Computed properties of Mo5Al2C3 (R-3m)

This crystal was built from Cr5Al2C3 (R-3m; itself a constructed crystal) by replacing Cr by Mo.

Structure relaxed by r2SCAN in the program VASP. Relaxed separately: the machine-learned potential SevenNet-l3i5.

Computing times, on virtual CPUs of a shared Intel Xeon server
Method | k-points | One run
r2SCAN (VASP) | 12×12×12 | not given
SevenNet-l3i5 | n/a | under 1 s on 1 CPU
PBEsol+DMFT (w2dynamics) | 12×12×12 | 22 min on 16 CPUs
One run is the wall time to compute the 10-atom cell from scratch, at fixed geometry with those k-points, plus any analysis of its bands, orbitals and charges, which differs between methods. DMFT's k-points and times are for primitive cells, which can have fewer atoms, and one run covers its bands and all the iterations of its loop.

The formation energy's elemental references include diamond-cubic C. The density of states is a broadened average over interpolated bands, and can be 20% or more from the value at the Fermi level itself.

The crystal is trigonal (R-3m). Its primitive cell in JSON:
{"lattice_angstrom": [[-1.5176, 2.6285, 0.0], [1.5176, 2.6285, 0.0], [1.5176, -0.8762, -15.9956]], "species": ["C", "C", "C", "Al", "Al", "Mo", "Mo", "Mo", "Mo", "Mo"], "fractional": [[0.0, 0.5, 0.5], [0.2785, 0.3608, 0.9177], [0.7215, 0.6392, 0.0823], [0.8056, 0.0972, 0.7085], [0.1944, 0.9028, 0.2915], [0.0, 0.0, 0.0], [0.617, 0.1915, 0.4256], [0.383, 0.8085, 0.5744], [0.4357, 0.2822, 0.1535], [0.5643, 0.7178, 0.8465]]}

Method | Formation energy (eV/atom) | Volume per atom (Å³) | Bulk modulus (GPa) | Density of states at E_F (states/eV per atom)
r2SCAN | −0.126 | 12.76 | n/a | 0.64
SevenNet-l3i5 | −0.144 | 12.96 | 195 | n/a

It has no band gap in r2SCAN, and the states at the Fermi level are mainly Mo d. Dynamical mean-field theory (PBEsol+DMFT in w2dynamics; U = 3.2 eV and J = 0.53 eV on Mo d) describes the paramagnet at 600 K. Such results depend on U and J. The paramagnet is a Fermi liquid. It has a mass enhancement of 1.1 and no large unscreened d moment.

At 0 K, SevenNet-l3i5 finds it unstable, with imaginary vibration in a supercell of 40 atoms (down to 108i cm⁻¹).